Relaxed structures: amorphous SiO2/HfO2 with an oxide layer of 75% Mg and 25% Po

Each slab has the added oxide between SiO2 below and HfO2 above. Learned potentials melted, quenched and relaxed it. DFT then relaxed only its middle, for up to 12 steps.

A slab (Hf24Mg6O106Po2Si24), relaxed in r2SCAN:
162
Lattice="10.5 0 0 0 10.5 0 0 0 28" pbc="T T F"
O 7.371 4.934 5.044
O 4.651 5.591 5.016
O 6.246 7.569 5.23
O 1.428 1.684 5.291
O 9.384 2.866 5.286
O 2.756 3.813 5.252
Si 6.162 5.963 5.533
O 9.777 0.232 5.555
O 4.251 1.66 5.718
Si 3.29 5.213 5.835
O 2.093 6.323 5.847
Si 10.389 1.69 5.859
Si 2.782 2.344 5.94
O 6.855 2.518 5.896
Si 8.045 3.649 5.872
O 6.211 10.37 5.856
O 8.3 8.687 6.004
O 0.492 8.458 6.194
Si 6.706 8.83 6.176
Si 5.757 1.38 6.331
Si 9.676 9.382 6.439
Si 1.117 7.121 6.885
O 6.214 5.723 7.138
O 8.59 4.231 7.312
O 3.717 4.89 7.365
O 10.267 6.33 7.371
O 10.495 1.789 7.491
O 2.528 2.356 7.559
O 6.161 8.542 7.673
O 5.701 1.542 7.944
O 9.468 9.701 8.01
Si 9.78 4.975 8.137
O 0.676 4.146 8.176
Si 5.046 5.304 8.17
O 2.06 7.514 8.156
Si 1.121 2.605 8.332
O 4.772 6.689 9.022
Si 5.368 8.203 8.991
O 1.585 10.118 8.97
O 4.2 9.319 9.113
O 5.409 4.107 9.165
Si -0.001 9.805 9.238
O 9.213 5.413 9.599
Si 1.43 7.391 9.698
O 0.008 8.232 9.827
O 1.37 2.497 9.898
Si 2.875 9.732 9.896
O 9.982 0.335 10.342
O 6.354 8.342 10.312
O 1.134 5.889 10.387
Si 5.476 3.321 10.57
O 2.423 8.286 10.64
O 5.429 1.702 10.733
Mg 2.281 3.931 10.764
O 3.152 0.343 11.014
Si 10.053 5.49 10.979
O 6.99 3.728 11.116
O 4.16 3.831 11.406
O 9.739 3.995 11.656
Si 4.536 0.819 11.761
Mg 8.715 8.163 11.848
Si 9.766 0.621 11.928
O 8.479 1.629 11.906
Si 8.262 3.226 11.942
Si 5.892 8.467 11.879
O 9.732 6.585 12.076
O 4.798 7.268 12.233
O 5.281 9.934 12.155
O 9.726 9.627 12.552
O 1.922 4.24 12.669
O 0.343 1.458 12.843
O 7.11 8.155 12.86
O 4.237 1.657 13.097
Po 1.269 8.304 13.286
Hf 3.484 3.444 13.54
O 8.046 3.669 13.484
Mg 0.411 3.556 13.649
O 5.409 4.59 13.645
O 2.097 10.073 13.791
O 2.858 7.153 14.091
Si 1.144 0.877 14.241
Po 5.042 6.76 14.189
Si 6.884 4.348 14.387
O 1.943 2.267 14.519
O 7.266 5.89 14.71
O 0.234 7.739 14.942
O 0.082 4.809 15.23
O 0.098 0.367 15.29
O 3.332 4.503 15.342
Mg 9.069 6.465 15.355
Mg 1.831 6.139 15.459
O 6.767 3.396 15.663
Mg 10.32 9.35 16.485
O 2.422 7.599 16.823
O 8.577 7.861 16.756
O 5.348 7.757 16.961
O 8.748 5.346 17.097
O 5.343 10.308 17.117
O 8.564 10.399 17.105
Hf 0.028 4.181 17.189
O 1.739 5.311 17.245
O 2.005 10.227 17.156
Hf 3.396 4.078 17.32
O 5.315 4.903 17.344
Hf 7.05 9.049 17.412
Hf 7.219 3.978 17.502
Hf 3.634 9.03 17.453
O 1.476 2.824 17.625
O 9.094 2.828 17.613
O 3.877 2.288 18.055
Hf 1.902 1.097 18.526
O 0.106 7.822 18.525
Hf 8.705 1.134 18.592
O 6.845 2.365 18.592
Hf 8.904 6.738 18.621
Hf 5.314 1.083 18.671
Hf 5.329 6.493 18.651
Hf 1.817 6.764 18.655
O 7.081 7.739 18.914
O 3.643 7.798 19.037
O 0.06 0.427 19.077
O 3.515 5.226 19.087
O 7.094 5.245 19.144
O 10.482 5.24 19.068
O 7.046 10.369 19.14
O 3.592 10.445 19.157
O 1.812 1.161 20.78
O 5.306 1.159 20.774
O 8.815 1.162 20.772
O 1.812 6.409 20.776
O 5.309 6.41 20.776
O 8.813 6.413 20.774
O 1.81 3.887 20.97
O 5.307 3.888 20.965
O 8.809 3.89 20.967
O 1.812 9.136 20.968
O 5.308 9.138 20.972
O 8.812 9.142 20.968
Hf 0.059 5.007 21.26
Hf 3.558 5.008 21.261
Hf 7.058 5.007 21.26
Hf 0.063 10.258 21.261
Hf 3.559 10.257 21.265
Hf 7.06 10.256 21.259
Hf 1.809 2.423 22.362
Hf 5.308 2.422 22.355
Hf 8.809 2.421 22.355
Hf 1.81 7.672 22.359
Hf 5.309 7.671 22.36
Hf 8.811 7.674 22.356
O 0.06 1.133 22.731
O 3.561 1.133 22.734
O 7.06 1.132 22.725
O 0.06 6.384 22.728
O 3.559 6.382 22.732
O 7.061 6.383 22.728
O 0.057 3.573 22.785
O 3.559 3.575 22.788
O 7.056 3.572 22.781
O 0.06 8.825 22.786
O 3.558 8.824 22.792
O 7.06 8.823 22.785

A slab (Hf24Mg6O106Po2Si24), relaxed in r2SCAN:
162
Lattice="10.5 0 0 0 10.5 0 0 0 29" pbc="T T F"
O 0.847 8.879 5.382
O 0.932 1.259 5.597
O 0.265 6.257 5.709
O 2.784 7.264 5.724
Si 1.23 7.497 6.152
Si 0.783 10.255 6.233
O 1.045 3.868 6.302
O 5.348 8.243 6.334
O 8.918 4.305 6.371
O 4.71 5.647 6.462
Si 10.377 4.962 6.615
Si 4.135 7.156 6.581
Si 1.398 2.364 6.726
O 9.794 10.191 6.829
O 8.168 1.87 6.952
O 2.973 2.084 7.028
O 4.761 0.127 7.118
O 6.418 3.913 7.149
Si 7.937 3.423 7.326
O 7.31 9.97 7.334
O 2.071 10.156 7.251
Si 5.804 9.42 7.402
Si 8.584 0.428 7.576
Si 3.33 0.616 7.658
Si 5.347 4.935 7.777
O 1.03 7.616 7.781
O 0.608 2.029 8.107
O 3.703 7.353 8.14
O 10.328 5.417 8.178
O 4.253 4.157 8.687
O 5.888 6.121 8.799
O 8.192 3.64 8.899
Si 0.256 6.779 8.946
O 5.713 8.797 8.906
O 9.165 0.664 9.098
Si 4.938 7.411 9.196
O 3.46 0.611 9.265
O 9.774 7.974 9.504
Si 0.885 2.425 9.709
O 2.142 3.421 9.767
O 6.239 0.612 9.945
Si 3.671 3.727 10.112
Si 7.922 0.577 10.349
Si 4.689 0.902 10.315
O 10.205 3.27 10.44
O 1.083 6.692 10.353
Si 8.582 3.415 10.451
O 1.298 1.209 10.704
O 4.52 2.469 10.706
O 4.587 7.27 10.784
Si 0.231 8.062 10.863
O 8.022 2.037 11.042
O 1.357 9.215 11.125
O 3.726 4.841 11.263
O 8.242 9.92 11.344
O 3.867 0.032 11.484
O 8.001 4.506 11.509
Si 2.107 0.087 11.559
Si 4.408 6.125 11.951
O 9.72 7.758 12.03
O 5.848 5.685 12.593
Si 7.184 4.769 12.929
O 2.123 0.466 13.12
O 3.42 6.674 13.134
Mg 7.882 9.936 13.192
O 6.4 0.686 13.293
Mg 4.318 0.297 13.439
O 6.732 3.379 13.684
O 0.893 5.643 13.715
Hf 9.721 7.047 13.815
O 1.161 8.144 13.838
Po 0.613 3.069 13.863
O 8.208 5.643 13.853
Si 2.042 6.788 14.046
Si 6.242 1.932 14.336
O 10.283 1.214 14.4
O 8.72 8.69 14.435
Mg 1.04 10.046 14.485
O 4.685 1.794 14.736
O 3.999 9.5 14.84
O 9.63 3.562 15.14
O 1.957 3.161 15.267
O 2.452 6.764 15.624
Po 5.019 8.009 15.64
O 7.205 1.58 15.68
O 10.066 7.031 15.878
O 6.624 9.283 15.905
Mg 3.495 0.87 16.126
Hf 9.267 1.77 16.206
Mg 9.195 5.186 16.215
O 1.782 10.323 16.243
Hf 8.542 8.505 16.546
O 9.574 10.302 16.556
O 7.633 6.621 16.806
O 5.256 5.384 17.044
O 7.789 4.094 17.188
Hf 1.197 6.788 17.239
O 3.517 2.481 17.346
Hf 1.906 3.652 17.324
O 0.308 4.998 17.316
O 0.421 2.084 17.398
Si 6.802 5.392 17.443
O 4.614 0.021 17.533
Hf 6.513 0.482 17.471
O 4.509 7.94 17.53
Hf 0.84 9.973 17.906
O 2.671 5.481 18.032
O 8.459 1.751 18.133
O 9.973 8.255 18.146
O 7.484 9.463 18.241
O 1.987 8.333 18.358
O 6.011 2.054 18.7
O 2.285 0.36 19.006
Hf 4.437 5.599 18.973
Hf 7.555 3.255 19.138
O 6.685 5.205 19.071
Hf 3.767 9.146 19.059
Hf 3.819 1.928 19.254
O 1.883 3.037 19.288
Hf 0.148 2.107 19.419
Mg 8.793 9.215 19.562
O 10.112 0.177 19.745
O 9.496 3.626 19.831
O 4.476 3.811 19.864
O 4.489 7.366 19.893
O 4.685 0.199 19.983
O 3.235 2.03 21.521
O 8.482 2.028 21.518
O 3.23 5.522 21.523
O 8.479 5.522 21.525
O 3.233 9.021 21.524
O 8.482 9.019 21.523
O 0.508 2.024 21.718
O 5.759 2.023 21.713
O 0.505 5.523 21.727
O 5.756 5.522 21.72
O 0.507 9.021 21.721
O 5.758 9.022 21.718
Hf 4.646 0.273 22.007
Hf 9.896 0.273 22.005
Hf 4.642 3.772 22.006
Hf 9.892 3.773 22.01
Hf 4.643 7.27 22.007
Hf 9.893 7.272 22.013
Hf 1.98 2.023 23.105
Hf 7.23 2.023 23.102
Hf 1.979 5.521 23.11
Hf 7.228 5.521 23.108
Hf 1.978 9.021 23.108
Hf 7.228 9.021 23.106
O 0.833 0.274 23.531
O 3.273 0.275 23.477
O 6.082 0.275 23.531
O 8.521 0.275 23.472
O 0.83 3.771 23.537
O 3.271 3.772 23.48
O 6.08 3.771 23.531
O 8.521 3.771 23.482
O 0.83 7.275 23.541
O 3.27 7.272 23.478
O 6.08 7.273 23.534
O 8.52 7.272 23.483
